Relaxed structures from a DFT study of a Ge dangling bond (backed by two Si and one Ge) near the interface of SiO2 on relaxed Si0.25Ge0.75(001)

They can include metastable forms and reference structures, such as a clean host or a free molecule. Learned potentials proposed many of the starting structures, and made any amorphous part.

A reaction's end (FGe70H4O72Si66, net moment 1 μB), relaxed in r2SCAN:
213
Lattice="11.2212 0 0 0 11.2212 0 0.0683 0.5976 30.4881" pbc="T T T"
O 10.581 5.559 0.1
O 11.137 0.314 0.355
O 3.574 11.126 0.436
Ge 6.677 1.173 0.499
Ge 1.673 7.423 0.477
O 5.371 9.299 0.462
Si 4.798 4.819 0.71
Si 6.683 6.381 0.721
Si 0.968 1.484 0.818
Si 10.082 10.369 0.824
Si 9.64 4.492 0.888
Si 5.885 8.37 1.716
Si 2.764 0.376 1.817
Ge 5.673 2.936 1.925
Ge 2.909 5.815 1.865
Ge 8.344 0.186 2.029
Ge 0.101 8.642 1.955
Ge 11.05 3.036 2.111
Ge 8.314 5.749 2.318
Ge 4.177 1.603 3.324
Ge 1.46 4.407 3.328
Ge 4.301 7.262 3.281
Ge 7.049 9.819 3.32
Ge 1.584 10.024 3.31
Ge 9.865 7.27 3.416
Ge 9.71 1.594 3.518
Ge 7.016 4.192 3.585
Ge 0.04 0.135 4.743
Si 2.917 8.622 4.74
Ge 5.59 11.307 4.685
Si 2.832 3.006 4.751
Ge 5.572 5.745 4.787
Ge 0.034 5.785 4.773
Si 8.482 8.612 4.819
Si 8.439 2.94 4.987
Ge 1.44 1.596 6.129
Ge 1.476 7.223 6.119
Ge 7.067 7.168 6.139
Ge 6.998 1.487 6.187
Si 4.178 4.362 6.169
Si 9.864 4.381 6.199
Si 4.233 9.973 6.152
Si 9.859 9.979 6.167
Ge 2.85 0.158 7.541
Ge 5.591 2.96 7.55
Ge 5.638 8.594 7.534
Ge 0.033 2.984 7.566
Ge 2.823 5.772 7.558
Ge 8.463 5.766 7.575
Ge 0.032 8.595 7.556
Ge 8.465 11.344 7.576
Ge 4.206 1.58 9.009
Ge 9.845 1.574 8.986
Ge 7.054 4.333 8.979
Ge 1.441 4.363 9.002
Ge 4.229 7.194 8.967
Ge 9.835 7.197 9.003
Ge 1.457 9.974 8.993
Ge 7.055 9.952 8.996
Si 2.847 2.999 10.396
Si 8.474 2.968 10.376
Ge 11.217 5.741 10.403
Ge 5.615 5.753 10.37
Si 2.862 8.583 10.38
Si 8.438 8.589 10.392
Ge 0.028 11.376 10.407
Ge 5.64 11.377 10.4
Si 4.239 9.958 11.748
Si 9.814 9.962 11.736
Ge 1.464 1.613 11.79
Ge 7.088 1.599 11.784
Si 9.821 4.326 11.775
Si 4.217 4.37 11.764
Ge 1.458 7.159 11.752
Ge 7.033 7.18 11.765
Ge 8.422 5.719 13.141
Ge 11.189 8.544 13.083
Ge 2.903 11.381 13.137
Ge 11.244 3.009 13.215
Ge 5.665 3.058 13.154
Ge 2.831 5.721 13.201
Ge 5.586 8.57 13.182
Ge 8.493 11.37 13.179
Ge 1.391 9.972 14.427
Ge 9.849 7.08 14.539
Ge 4.334 1.595 14.559
Ge 9.843 1.606 14.639
Ge 4.142 7.194 14.639
Ge 7.1 9.907 14.563
Ge 1.454 4.344 14.723
Ge 6.992 4.468 14.687
Si 8.525 8.516 15.912
Si 2.663 8.6 15.921
Si 2.89 2.863 16.025
Si 8.43 3.032 15.986
Ge 0.078 11.354 15.968
Ge 5.789 11.376 15.972
Ge 11.251 5.821 16.134
Ge 5.558 5.929 16.152
Ge 3.783 10.407 16.978
Si 2.044 0.871 17.124
Si 10.301 9.511 17.115
Si 7.223 1.557 17.336
Si 0.834 7.844 17.26
Si 4.266 4.278 17.366
Si 7.079 7.389 17.413
Ge 9.905 4.219 17.492
H 10.922 3.171 17.972
O 8.422 0.901 18.282
O 7.732 6.277 18.398
O 6.575 8.599 18.427
Si 5.558 2.674 18.536
O 3.243 4.958 18.484
F 4.004 7.508 18.541
H 4.171 8.405 18.74
O 9.85 9.919 18.654
O 1.87 0.798 18.785
O 1.013 7.721 18.909
O 4.344 1.659 18.985
Si 8.885 5.516 19.236
Si 8.998 11.085 19.385
Si 2.914 1.594 19.738
O 0.875 5.228 19.668
Si 2.35 4.594 19.777
O 9.94 6.631 19.782
O 2.203 3.015 19.939
O 6.261 3.171 19.91
Si 6.672 9.165 19.941
Si 0.323 6.719 19.977
O 7.685 10.416 20.079
O 5.162 9.611 20.411
O 9.979 0.615 20.457
O 8.166 4.843 20.534
Si 6.72 4.266 20.987
O 5.583 5.415 21.031
O 7.164 8.012 20.985
O 3.221 0.976 21.183
O 2.984 5.129 21.15
O 3.978 7.497 21.396
O 0.676 7.183 21.479
Si 4.232 5.942 21.728
Si 4.436 8.996 21.75
Si 10.574 11.473 21.932
O 3.146 9.834 22.213
O 10.08 9.953 22.157
O 0.964 11.468 22.176
O 6.847 3.506 22.394
Si 2.571 11.348 22.381
Si 6.963 8.007 22.598
O 5.606 8.876 22.893
O 9.914 1.245 23.016
Si 0.54 6.918 23.063
O 6.851 6.5 23.161
O 4.23 5.721 23.333
O 11.04 5.505 23.369
O 8.207 8.63 23.364
Si 9.708 9.147 23.494
O 10.821 8.029 23.745
O 3.102 0.655 23.816
O 1.975 6.981 23.781
Si 6.575 3.064 23.918
O 5.191 2.255 24.076
O 7.722 2.012 24.347
Si 9.334 1.967 24.34
O 9.851 3.474 24.331
Si 3.232 6.27 24.487
Si 10.145 5.012 24.622
Si 7.183 5.943 24.654
O 6.593 4.435 24.805
O 8.788 5.873 24.793
O 9.673 10.096 24.765
Si 4.085 1.391 24.877
O 2.779 5.016 25.381
O 3.974 7.371 25.406
O 9.823 1.24 25.704
O 3.177 2.433 25.705
O 6.56 7.003 25.723
O 4.77 11.587 25.945
O 10.974 5.151 25.996
Si 10.232 10.926 25.993
O 0.625 10.792 26.109
Si 3.217 3.871 26.421
Si 5.206 7.592 26.432
O 5.22 9.158 26.861
O 4.667 4.179 27.062
Si 4.516 10.587 27.212
O 9.586 10.306 27.344
O 2.908 10.442 27.37
Si 1.426 11.035 27.502
O 2.2 3.848 27.649
Si 10.734 5.088 27.584
O 1.323 1.385 27.822
O 5.005 6.707 27.775
O 9.23 5.595 27.934
O 10.944 3.569 28.149
Si 5.243 5.158 28.206
O 6.806 4.761 28.326
O 0.584 6.106 28.263
Si 1.176 2.875 28.402
O 5.047 11.166 28.649
Si 10.298 9.757 28.689
O 0.639 10.228 28.667
O 10.336 8.158 28.869
Si 8.075 5.438 29.053
Si 0.18 7.086 29.495
O 4.523 4.963 29.641
H 7.434 2.318 29.743
O 7.536 6.837 29.725
O 9.49 10.396 29.928
O 1.557 2.849 29.963
O 8.673 4.481 30.237
Si 5.101 11.341 30.286
H 2.746 9.044 30.438

A reaction's end (FGe70H4O72Si66, net moment 1 μB), relaxed in r2SCAN:
213
Lattice="11.2212 0 0 0 11.2212 0 0.0683 0.5976 30.4881" pbc="T T T"
O 10.594 5.555 0.103
O 11.152 0.319 0.35
O 3.587 11.126 0.438
Ge 6.687 1.176 0.493
Ge 1.684 7.426 0.474
O 5.386 9.302 0.452
Si 4.807 4.819 0.707
Si 6.692 6.382 0.717
Si 0.985 1.488 0.811
Si 10.096 10.377 0.823
Si 9.647 4.492 0.887
Si 5.897 8.374 1.708
Si 2.777 0.379 1.817
Ge 5.686 2.939 1.922
Ge 2.92 5.819 1.862
Ge 8.356 0.193 2.026
Ge 0.115 8.648 1.953
Ge 11.064 3.038 2.105
Ge 8.324 5.755 2.315
Ge 4.189 1.608 3.322
Ge 1.47 4.412 3.323
Ge 4.312 7.269 3.276
Ge 7.061 9.825 3.314
Ge 1.597 10.028 3.31
Ge 9.876 7.276 3.412
Ge 9.723 1.6 3.513
Ge 7.028 4.197 3.582
Ge 0.052 0.141 4.739
Ge 5.603 0.091 4.682
Si 2.844 3.013 4.747
Si 2.932 8.627 4.741
Ge 0.045 5.79 4.769
Ge 5.583 5.752 4.781
Si 8.492 8.618 4.815
Si 8.453 2.946 4.984
Ge 1.452 1.603 6.123
Ge 1.487 7.228 6.117
Ge 7.076 7.175 6.133
Ge 7.01 1.494 6.184
Si 4.19 4.371 6.164
Si 9.876 4.388 6.197
Si 4.248 9.981 6.152
Si 9.87 9.986 6.162
Ge 2.861 0.167 7.537
Ge 5.603 2.969 7.544
Ge 5.654 8.602 7.534
Ge 0.047 2.99 7.562
Ge 2.836 5.778 7.557
Ge 8.473 5.773 7.57
Ge 0.043 8.602 7.552
Ge 8.48 11.351 7.573
Ge 4.218 1.59 9.003
Ge 9.857 1.583 8.984
Ge 7.064 4.343 8.975
Ge 1.454 4.365 9.001
Ge 4.238 7.207 8.964
Ge 9.845 7.205 8.996
Ge 1.467 9.983 8.988
Ge 7.076 9.959 8.997
Si 2.862 3.003 10.401
Si 8.485 2.978 10.372
Ge 11.226 5.746 10.391
Ge 5.625 5.768 10.364
Si 2.869 8.596 10.378
Si 8.462 8.596 10.399
Ge 0.042 11.383 10.411
Ge 5.654 11.388 10.388
Ge 1.46 7.166 11.739
Si 4.251 9.976 11.736
Ge 1.467 1.619 11.8
Ge 7.097 1.607 11.773
Si 9.831 4.339 11.768
Si 4.228 4.39 11.759
Ge 7.043 7.191 11.761
Si 9.837 9.976 11.751
Ge 5.68 3.075 13.137
Ge 8.434 5.732 13.136
Ge 11.22 8.541 13.11
Ge 11.249 3.025 13.218
Ge 2.831 5.739 13.194
Ge 5.597 8.592 13.169
Ge 2.932 11.386 13.156
Ge 8.496 11.377 13.177
Ge 1.433 9.962 14.438
Ge 4.358 1.639 14.549
Ge 9.847 1.612 14.627
Ge 9.837 7.093 14.553
Ge 4.135 7.23 14.605
Ge 7.09 9.935 14.566
Ge 1.452 4.373 14.722
Ge 7.013 4.466 14.672
Si 8.501 8.535 15.92
Ge 0.094 11.349 15.942
Si 2.894 2.897 16.014
Si 8.438 3.034 15.994
Ge 5.778 11.409 15.966
Ge 11.24 5.837 16.145
Ge 5.566 5.929 16.12
Si 2.967 8.346 16.425
Ge 3.795 10.476 17.024
Si 2.038 0.904 17.097
Si 10.289 9.533 17.098
Si 7.216 1.567 17.341
Si 0.793 7.871 17.282
Si 4.271 4.3 17.372
Si 7.053 7.393 17.423
Ge 9.909 4.224 17.498
F 3.727 7.511 17.637
H 10.93 3.18 17.977
O 8.414 0.912 18.289
O 7.733 6.278 18.386
O 6.509 8.566 18.45
Si 5.545 2.687 18.534
O 3.285 4.953 18.542
H 4.052 10.26 18.517
O 9.869 9.947 18.639
O 1.836 0.834 18.752
O 0.943 7.75 18.935
O 4.306 1.704 18.976
Si 8.869 5.51 19.239
Si 8.995 11.088 19.381
Si 2.88 1.601 19.729
O 0.885 5.248 19.664
Si 2.346 4.589 19.804
O 9.919 6.611 19.816
O 6.229 3.173 19.92
O 2.161 3.015 19.962
Si 0.3 6.721 19.998
Si 6.648 9.16 19.952
O 7.693 10.388 20.052
O 9.964 0.612 20.467
O 8.143 4.83 20.526
O 5.201 9.679 20.497
Si 6.699 4.264 20.994
O 5.569 5.42 21.043
O 7.147 8.002 20.993
O 3.186 0.941 21.156
O 2.97 5.1 21.194
O 3.943 7.497 21.258
O 0.661 7.169 21.502
Si 4.209 5.97 21.707
Si 4.406 8.971 21.73
Si 10.554 11.457 21.94
O 3.117 9.804 22.216
O 10.049 9.941 22.162
O 0.943 11.445 22.184
O 6.84 3.497 22.395
Si 2.551 11.322 22.37
Si 6.932 7.976 22.603
O 5.524 8.749 22.913
O 9.899 1.231 23.028
O 6.915 6.459 23.149
Si 0.5 6.907 23.083
O 4.228 5.843 23.321
O 11.022 5.483 23.385
O 8.132 8.681 23.379
Si 9.654 9.142 23.497
O 10.737 7.993 23.741
O 3.092 0.645 23.798
O 1.926 6.999 23.821
Si 6.564 3.05 23.916
O 5.178 2.243 24.061
Si 9.318 1.951 24.35
O 9.833 3.458 24.346
O 7.706 1.995 24.352
Si 3.21 6.305 24.494
Si 10.136 4.992 24.645
Si 7.18 5.921 24.66
O 6.576 4.418 24.806
O 9.665 10.086 24.773
Si 4.074 1.377 24.862
O 8.78 5.848 24.852
O 2.804 5 25.342
O 3.925 7.386 25.454
O 9.807 1.228 25.716
O 3.177 2.422 25.701
O 6.524 6.992 25.698
O 4.762 11.574 25.932
O 10.987 5.126 26.006
Si 10.225 10.915 25.998
O 0.619 10.788 26.112
Si 3.221 3.867 26.402
Si 5.192 7.591 26.439
O 5.226 9.157 26.87
O 4.663 4.178 27.061
Si 4.515 10.585 27.207
O 9.584 10.294 27.351
O 2.908 10.437 27.371
Si 1.427 11.032 27.501
O 2.192 3.851 27.624
Si 10.743 5.08 27.593
O 1.328 1.382 27.822
O 5.015 6.704 27.784
O 9.239 5.59 27.939
O 10.951 3.566 28.173
Si 5.246 5.153 28.205
O 6.811 4.755 28.325
O 0.591 6.107 28.264
Si 1.187 2.874 28.398
O 5.047 11.174 28.642
Si 10.301 9.753 28.695
O 0.641 10.226 28.669
O 10.34 8.155 28.879
Si 8.08 5.433 29.052
Si 0.189 7.084 29.497
O 4.529 4.955 29.642
H 7.445 2.323 29.739
O 7.543 6.834 29.721
O 9.498 10.398 29.934
O 1.586 2.848 29.957
O 8.678 4.481 30.241
Si 5.11 11.344 30.278
H 2.756 9.046 30.433

A reaction's end (FGe70H4O72Si66, net moment 1 μB), relaxed in r2SCAN:
213
Lattice="11.2212 0 0 0 11.2212 0 0.0683 0.5976 30.4881" pbc="T T T"
O 10.582 5.572 0.108
O 11.152 0.331 0.346
O 5.388 9.308 0.444
O 3.587 11.129 0.436
Ge 6.684 1.185 0.491
Ge 1.679 7.434 0.475
Si 4.805 4.826 0.704
Si 6.691 6.388 0.713
Si 0.989 1.495 0.811
Si 10.096 10.387 0.819
Si 9.644 4.5 0.891
Si 5.894 8.38 1.702
Si 2.776 0.381 1.815
Ge 5.68 2.946 1.921
Ge 2.916 5.825 1.859
Ge 8.354 0.201 2.02
Ge 0.111 8.657 1.952
Ge 11.063 3.046 2.103
Ge 8.318 5.76 2.317
Ge 4.184 1.615 3.321
Ge 1.466 4.421 3.322
Ge 4.307 7.276 3.271
Ge 7.056 9.833 3.309
Ge 1.592 10.036 3.309
Ge 9.869 7.284 3.41
Ge 9.718 1.608 3.509
Ge 7.02 4.203 3.582
Ge 0.044 0.148 4.735
Ge 5.596 0.097 4.679
Si 2.836 3.02 4.745
Si 2.925 8.633 4.736
Ge 0.038 5.798 4.767
Ge 5.574 5.759 4.779
Si 8.485 8.626 4.813
Si 8.446 2.952 4.981
Ge 1.441 1.611 6.119
Ge 1.479 7.237 6.113
Ge 7.067 7.182 6.13
Si 4.238 9.986 6.147
Ge 7.003 1.501 6.181
Si 4.181 4.379 6.162
Si 9.867 4.394 6.194
Si 9.862 9.995 6.159
Ge 2.849 0.173 7.53
Ge 5.594 2.977 7.54
Ge 0.034 8.611 7.547
Ge 5.641 8.607 7.532
Ge 0.036 2.997 7.561
Ge 2.826 5.787 7.553
Ge 8.463 5.78 7.564
Ge 8.47 11.358 7.572
Ge 4.205 1.596 8.993
Ge 9.845 1.59 8.984
Ge 1.443 4.375 8.995
Ge 7.053 4.351 8.972
Ge 4.226 7.213 8.966
Ge 9.834 7.213 8.988
Ge 1.455 9.992 8.986
Ge 7.062 9.966 8.992
Si 2.85 3.009 10.389
Si 8.471 2.986 10.369
Ge 5.612 5.77 10.366
Ge 11.213 5.756 10.384
Si 2.857 8.607 10.377
Si 8.446 8.601 10.389
Ge 0.027 11.388 10.41
Ge 5.639 11.396 10.38
Ge 1.447 7.177 11.732
Si 4.242 9.987 11.736
Si 9.816 9.976 11.744
Ge 1.459 1.629 11.79
Ge 7.077 1.614 11.767
Si 4.217 4.381 11.758
Si 9.817 4.35 11.761
Ge 7.031 7.199 11.758
Ge 8.417 5.737 13.133
Ge 11.196 8.543 13.101
Ge 2.927 11.408 13.147
Ge 11.235 3.031 13.201
Ge 5.668 3.073 13.152
Ge 2.817 5.74 13.172
Ge 5.589 8.604 13.169
Ge 8.465 11.375 13.165
Ge 1.395 10.001 14.404
Ge 4.349 1.637 14.581
Ge 9.812 1.621 14.593
Ge 9.812 7.103 14.553
Ge 4.149 7.202 14.584
Ge 7.068 9.946 14.586
Ge 1.434 4.387 14.698
Ge 7.003 4.476 14.682
Si 8.489 8.547 15.934
Ge 0.048 11.369 15.902
Si 2.876 2.935 16.002
Si 8.428 3.031 15.972
Ge 5.766 11.403 16.032
Ge 11.22 5.834 16.125
Ge 5.564 5.943 16.122
Si 2.929 8.296 16.366
Ge 3.673 10.471 16.961
Si 1.952 0.975 17.056
Si 10.303 9.54 17.083
Si 0.786 7.844 17.276
Si 7.232 1.588 17.364
Si 4.262 4.324 17.377
Si 7.046 7.411 17.448
Ge 9.907 4.209 17.467
H 3.674 7.582 17.474
H 10.935 3.168 17.936
O 8.435 0.937 18.305
O 7.74 6.274 18.375
Si 5.52 2.675 18.534
O 3.294 5.048 18.526
O 6.503 8.561 18.501
O 9.922 9.979 18.623
O 1.773 0.909 18.704
F 3.694 10.154 18.708
O 4.308 1.616 18.863
O 0.921 7.701 18.924
Si 8.86 5.469 19.214
Si 9.042 11.105 19.38
Si 2.905 1.561 19.673
O 0.895 5.203 19.675
Si 2.387 4.609 19.799
O 9.912 6.544 19.833
O 2.308 3.029 19.935
O 6.093 3.131 19.98
Si 0.294 6.673 20
Si 6.698 9.168 20
O 7.764 10.377 20.052
O 10.008 0.63 20.465
O 8.114 4.736 20.456
O 5.312 9.733 20.615
Si 6.672 4.234 20.993
O 5.594 5.436 21.046
O 7.203 7.997 21.026
O 3.191 0.901 21.101
O 2.985 5.149 21.187
O 3.997 7.527 21.247
O 0.658 7.15 21.493
Si 4.237 5.999 21.706
Si 4.461 8.985 21.772
Si 10.582 11.462 21.942
O 10.043 9.956 22.161
O 0.969 11.422 22.182
O 3.166 9.805 22.261
O 6.852 3.499 22.405
Si 2.58 11.319 22.351
Si 6.97 7.956 22.633
O 9.945 1.249 23.028
O 5.553 8.7 22.97
Si 0.517 6.913 23.08
O 6.966 6.432 23.161
O 4.257 5.86 23.319
O 11.032 5.498 23.403
O 8.163 8.665 23.417
Si 9.678 9.154 23.503
O 10.779 8.02 23.738
O 3.11 0.687 23.766
O 1.951 7.002 23.802
Si 6.591 3.045 23.926
O 5.201 2.252 24.081
O 7.73 1.978 24.339
Si 9.344 1.959 24.346
O 9.83 3.475 24.343
Si 3.229 6.31 24.489
Si 10.153 5 24.663
Si 7.21 5.914 24.681
O 6.621 4.405 24.827
O 9.694 10.11 24.769
Si 4.082 1.387 24.858
O 8.808 5.865 24.897
O 2.815 5.001 25.328
O 3.931 7.387 25.463
O 9.838 1.248 25.718
O 3.184 2.426 25.703
O 6.531 6.986 25.703
O 4.754 11.569 25.923
O 11.012 5.109 26.021
Si 10.248 10.933 26
O 0.64 10.799 26.12
Si 3.227 3.873 26.397
Si 5.202 7.593 26.441
O 5.241 9.16 26.871
O 4.668 4.189 27.056
Si 4.523 10.585 27.205
O 9.598 10.31 27.348
O 2.919 10.426 27.385
Si 1.443 11.034 27.512
O 2.198 3.859 27.62
Si 10.754 5.073 27.606
O 1.356 1.384 27.836
O 5.025 6.712 27.791
O 9.248 5.583 27.945
O 10.962 3.561 28.19
Si 5.251 5.158 28.204
O 6.815 4.757 28.326
O 0.596 6.105 28.278
Si 1.205 2.877 28.405
O 5.056 11.184 28.637
Si 10.308 9.761 28.692
O 0.648 10.231 28.676
O 10.342 8.162 28.869
Si 8.084 5.434 29.053
Si 0.185 7.092 29.5
O 4.531 4.957 29.64
H 7.44 2.333 29.736
O 7.547 6.837 29.721
O 9.5 10.403 29.931
O 1.605 2.857 29.964
O 8.677 4.483 30.247
Si 5.111 11.351 30.273
H 2.754 9.053 30.436

A reaction's end (FGe70H4O72Si66, net moment 1 μB), relaxed in r2SCAN:
213
Lattice="11.2212 0 0 0 11.2212 0 0.0683 0.5976 30.4881" pbc="T T T"
O 10.578 5.572 0.104
O 11.141 0.323 0.355
O 3.579 11.128 0.439
Ge 6.678 1.181 0.497
Ge 1.675 7.43 0.477
O 5.38 9.305 0.455
Si 4.801 4.83 0.711
Si 6.69 6.387 0.723
Si 0.976 1.489 0.818
Si 10.084 10.378 0.821
Si 9.644 4.499 0.891
Si 5.888 8.377 1.711
Si 2.768 0.377 1.818
Ge 5.672 2.943 1.923
Ge 2.91 5.822 1.865
Ge 8.346 0.194 2.026
Ge 0.102 8.649 1.953
Ge 11.056 3.042 2.109
Ge 8.316 5.753 2.322
Ge 4.178 1.609 3.324
Ge 1.462 4.413 3.328
Ge 4.302 7.27 3.279
Ge 7.05 9.826 3.317
Ge 1.583 10.028 3.31
Ge 9.865 7.277 3.415
Ge 9.712 1.601 3.514
Ge 7.014 4.196 3.585
Ge 0.039 0.139 4.741
Si 2.917 8.626 4.74
Ge 5.589 11.311 4.683
Si 2.831 3.011 4.75
Ge 5.569 5.75 4.785
Ge 0.033 5.789 4.771
Si 8.479 8.617 4.818
Si 8.438 2.944 4.985
Ge 1.438 1.6 6.126
Ge 1.474 7.226 6.118
Ge 7.063 7.173 6.137
Si 4.231 9.977 6.15
Ge 6.997 1.491 6.185
Si 4.176 4.367 6.168
Si 9.862 4.385 6.196
Si 9.857 9.984 6.165
Ge 2.846 0.161 7.537
Ge 5.588 2.962 7.547
Ge 5.633 8.598 7.533
Ge 0.029 2.987 7.563
Ge 2.818 5.775 7.557
Ge 8.459 5.769 7.571
Ge 0.028 8.597 7.553
Ge 8.462 11.347 7.575
Ge 4.202 1.58 9.005
Ge 9.84 1.578 8.985
Ge 7.049 4.336 8.975
Ge 1.437 4.363 9.001
Ge 4.22 7.2 8.967
Ge 9.831 7.199 8.998
Ge 1.453 9.976 8.99
Ge 7.052 9.954 8.994
Si 2.842 2.997 10.393
Si 8.466 2.971 10.373
Ge 11.211 5.742 10.399
Ge 5.607 5.755 10.364
Si 2.854 8.589 10.383
Si 8.433 8.588 10.388
Ge 0.023 11.376 10.403
Ge 5.634 11.377 10.398
Ge 1.448 7.162 11.749
Si 9.809 9.962 11.732
Ge 1.46 1.608 11.787
Ge 7.079 1.601 11.78
Si 9.813 4.329 11.771
Si 4.211 4.371 11.757
Ge 7.021 7.183 11.758
Si 4.234 9.963 11.753
Ge 8.408 5.722 13.131
Ge 11.177 8.542 13.085
Ge 2.902 11.387 13.147
Ge 11.235 3.003 13.204
Ge 5.657 3.061 13.15
Ge 2.823 5.721 13.191
Ge 5.581 8.57 13.185
Ge 8.483 11.367 13.169
Ge 1.391 9.964 14.426
Ge 9.816 7.087 14.536
Ge 4.329 1.615 14.573
Ge 9.834 1.598 14.624
Ge 4.139 7.181 14.636
Ge 7.091 9.914 14.565
Ge 1.442 4.345 14.703
Ge 6.989 4.464 14.682
Si 8.503 8.525 15.928
Si 2.659 8.577 15.925
Si 2.875 2.892 16.034
Si 8.426 3.023 15.972
Ge 0.07 11.35 15.951
Ge 5.788 11.387 15.978
Ge 11.226 5.809 16.097
Ge 5.556 5.915 16.154
Ge 3.768 10.414 16.942
Si 2.021 0.896 17.105
Si 10.308 9.506 17.105
Si 0.81 7.805 17.238
Si 7.231 1.563 17.347
Si 4.254 4.292 17.401
Si 7.052 7.393 17.433
Ge 9.903 4.206 17.468
H 10.924 3.162 17.942
O 8.441 0.906 18.276
O 7.74 6.277 18.388
O 3.288 5.069 18.524
O 6.485 8.554 18.465
Si 5.532 2.638 18.552
O 9.888 9.926 18.645
O 1.829 0.875 18.756
O 4.357 1.55 18.934
O 0.971 7.602 18.866
H 3.205 9.678 19.082
Si 8.866 5.474 19.219
Si 9.021 11.083 19.375
Si 2.939 1.559 19.722
O 0.881 5.155 19.7
Si 2.394 4.615 19.804
O 9.925 6.553 19.817
F 2.582 9.545 19.776
O 2.361 3.034 19.933
O 6.154 3.118 19.969
Si 0.308 6.647 19.983
Si 6.661 9.166 19.963
O 7.71 10.391 20.036
O 9.99 0.615 20.453
O 8.127 4.76 20.478
O 5.22 9.697 20.509
Si 6.686 4.233 20.994
O 5.581 5.412 21.037
O 7.176 8.008 20.994
O 3.215 0.921 21.162
O 2.979 5.166 21.192
O 4.009 7.519 21.326
O 0.672 7.153 21.468
Si 4.244 5.981 21.735
Si 4.444 9.008 21.775
Si 10.581 11.464 21.93
O 10.056 9.955 22.15
O 0.967 11.434 22.181
O 6.852 3.503 22.409
O 3.202 9.835 22.369
Si 2.576 11.334 22.396
Si 6.975 7.98 22.607
O 5.6 8.797 22.929
O 9.928 1.249 23.01
O 6.914 6.461 23.148
Si 0.542 6.915 23.058
O 4.262 5.797 23.344
O 11.048 5.505 23.386
O 8.203 8.628 23.383
Si 9.704 9.147 23.492
O 10.823 8.032 23.727
O 3.068 0.732 23.81
O 1.979 6.996 23.773
Si 6.587 3.058 23.933
O 5.195 2.267 24.092
O 7.729 1.994 24.346
Si 9.343 1.965 24.333
O 9.84 3.479 24.326
Si 3.235 6.301 24.495
Si 10.154 5.009 24.638
Si 7.202 5.935 24.66
O 6.619 4.425 24.823
O 8.806 5.878 24.838
O 9.694 10.098 24.762
Si 4.073 1.413 24.88
O 2.785 5.026 25.363
O 3.951 7.39 25.445
O 9.84 1.245 25.699
O 3.185 2.453 25.73
O 6.548 7.005 25.701
O 4.753 11.591 25.937
O 10.992 5.126 26.008
Si 10.247 10.931 25.99
O 0.639 10.799 26.115
Si 3.219 3.897 26.423
Si 5.213 7.608 26.434
O 5.24 9.176 26.859
O 4.667 4.218 27.059
Si 4.52 10.596 27.208
O 9.595 10.314 27.341
O 2.915 10.436 27.385
Si 1.438 11.042 27.508
Si 10.743 5.082 27.595
O 2.202 3.872 27.653
O 1.347 1.394 27.827
O 5.037 6.735 27.79
O 9.239 5.591 27.941
O 10.955 3.568 28.173
Si 5.253 5.181 28.209
O 6.811 4.764 28.334
O 0.587 6.111 28.269
Si 1.194 2.882 28.408
O 5.053 11.181 28.645
Si 10.303 9.767 28.688
O 0.642 10.241 28.674
O 10.341 8.168 28.868
Si 8.082 5.439 29.058
Si 0.181 7.093 29.497
O 4.525 4.981 29.641
H 7.437 2.329 29.744
O 7.546 6.84 29.73
O 9.492 10.405 29.926
O 1.58 2.853 29.969
O 8.678 4.483 30.245
Si 5.105 11.348 30.281
H 2.749 9.051 30.443
